Relaxed structures: Pm-3n Cr3Si(100) on Im-3m W(100)

1 cell of Cr3Si(100) on 2 of W(100), with [001] along [01-1]; the film is strained by +0.0% and +0.0% in the plane and +0.1% along its normal. The learned potential PET-MAD placed the film on the substrate, for up to three pairs of terminations. DFT then relaxed up to 6 Å on each side of the interface, with the rest of the substrate held and the rest of the film rigid, and the same atoms of each slab alone.

The interface (18 Cr, 6 Si and 16 W atoms), relaxed in r2SCAN+rVV10:
40
Lattice="3.1589 3.1589 0 -3.1589 3.1589 0 0 0 38.4" pbc="T T F"
W -1.573 1.579 6.926
W -1.573 4.738 6.926
W -3.156 3.159 8.321
W 0.002 3.159 8.321
W -1.579 1.579 9.971
W 1.58 1.579 9.971
W 0 0 11.515
W 0 3.159 11.515
W -1.578 1.582 13.121
W 1.581 1.582 13.101
W 0.004 0.005 14.673
W 0.004 3.164 14.682
W 1.584 1.587 16.248
W -1.574 1.587 16.289
W 0.01 0.013 17.811
W 0.002 3.164 17.855
Cr 1.611 1.615 19.153
Cr -0.781 0.875 20.258
Cr -2.288 2.382 20.258
Si 0.045 3.209 20.391
Cr 1.624 1.629 21.398
Si 0.046 0.051 22.492
Cr -0.751 2.413 22.56
Cr 0.842 4.006 22.562
Cr 1.625 1.63 23.669
Cr -0.744 0.841 24.771
Cr -2.324 2.42 24.771
Si 0.045 3.21 24.771
Cr 1.625 1.63 25.888
Si 0.046 0.053 26.991
Cr -0.751 2.413 26.991
Cr 0.843 4.008 26.991
Cr 1.626 1.63 28.142
Cr -0.726 0.824 29.214
Cr -2.339 2.438 29.213
Si 0.047 3.21 29.172
Cr 1.625 1.63 30.49
Cr -0.794 2.37 31.262
Cr 0.883 4.048 31.261
Si 0.045 0.051 31.496

The strained slab of Pm-3n Cr3Si(100) alone (18 Cr and 6 Si atoms), relaxed in r2SCAN+rVV10:
24
Lattice="3.1589 3.1589 0 -3.1589 3.1589 0 0 0 25.6" pbc="T T F"
Cr 1.649 1.66 6.705
Si 0.069 3.239 7.565
Cr -0.716 0.865 7.734
Cr -2.305 2.454 7.733
Cr 1.649 1.66 8.766
Si 0.068 0.079 9.925
Cr -0.714 2.456 9.887
Cr 0.849 4.019 9.888
Cr 1.647 1.659 11.058
Cr -0.722 0.868 12.144
Cr -2.302 2.448 12.144
Si 0.067 3.237 12.144
Cr 1.647 1.658 13.262
Si 0.068 0.08 14.365
Cr -0.729 2.441 14.364
Cr 0.865 4.036 14.365
Cr 1.648 1.658 15.516
Si 0.069 3.237 16.545
Cr -0.704 0.852 16.588
Cr -2.317 2.465 16.587
Cr 1.647 1.658 17.864
Cr -0.772 2.398 18.636
Cr 0.905 4.076 18.635
Si 0.067 0.079 18.869

The interface (18 Cr, 6 Si and 16 W atoms), relaxed in r2SCAN+rVV10:
40
Lattice="3.1589 3.1589 0 -3.1589 3.1589 0 0 0 38.4" pbc="T T F"
W -1.573 1.579 6.812
W -1.573 4.738 6.812
W -3.156 3.159 8.207
W 0.002 3.159 8.207
W -1.579 1.579 9.858
W 1.58 1.579 9.858
W 0 0 11.401
W 0 3.159 11.401
W -1.579 1.579 12.995
W 1.579 1.58 13
W 0 3.159 14.546
W 0 0 14.573
W -1.58 1.58 16.156
W 1.579 1.58 16.15
W 0 3.159 17.585
W 0 0 17.842
Si 1.579 1.58 19.29
Cr -0.82 2.34 19.693
Cr 0.819 3.979 19.694
Cr 0 0.001 20.594
Si -1.58 1.58 21.836
Cr 0.807 2.353 21.75
Cr -0.807 3.967 21.75
Cr 0 0.001 22.834
Si 1.579 1.58 23.994
Cr -0.782 2.378 24.012
Cr 0.781 3.941 24.012
Cr 0 0.001 25.125
Si -1.58 1.58 26.242
Cr 0.789 2.37 26.242
Cr -0.79 3.949 26.242
Cr 0 0 27.305
Si 1.579 1.582 28.438
Cr -0.794 2.368 28.478
Cr 0.793 3.953 28.477
Cr 0.001 0.002 29.628
Si -1.577 1.581 30.749
Cr 0.863 2.299 30.684
Cr -0.859 4.021 30.682
Cr -0.003 6.312 31.634

The strained slab of Pm-3n Cr3Si(100) alone (18 Cr and 6 Si atoms), relaxed in r2SCAN+rVV10:
24
Lattice="3.1589 3.1589 0 -3.1589 3.1589 0 0 0 25.6" pbc="T T F"
Si 1.578 1.58 6.697
Cr -0.755 2.405 6.948
Cr 0.753 3.914 6.947
Cr -0.001 0.001 7.755
Si -1.58 1.58 9.042
Cr 0.798 2.36 9.009
Cr -0.801 3.959 9.009
Cr -0.001 0.001 10.051
Si 1.578 1.58 11.225
Cr -0.785 2.376 11.249
Cr 0.783 3.943 11.249
Cr -0.001 0.001 12.354
Si -1.58 1.58 13.472
Cr 0.789 2.37 13.472
Cr -0.791 3.949 13.472
Cr 3.158 3.159 14.534
Si 1.579 1.582 15.668
Cr -0.794 2.368 15.707
Cr 0.793 3.953 15.706
Cr 0.001 0.002 16.857
Cr 0.863 2.299 17.914
Cr -0.859 4.021 17.912
Si -1.578 1.581 17.978
Cr -0.004 6.312 18.863
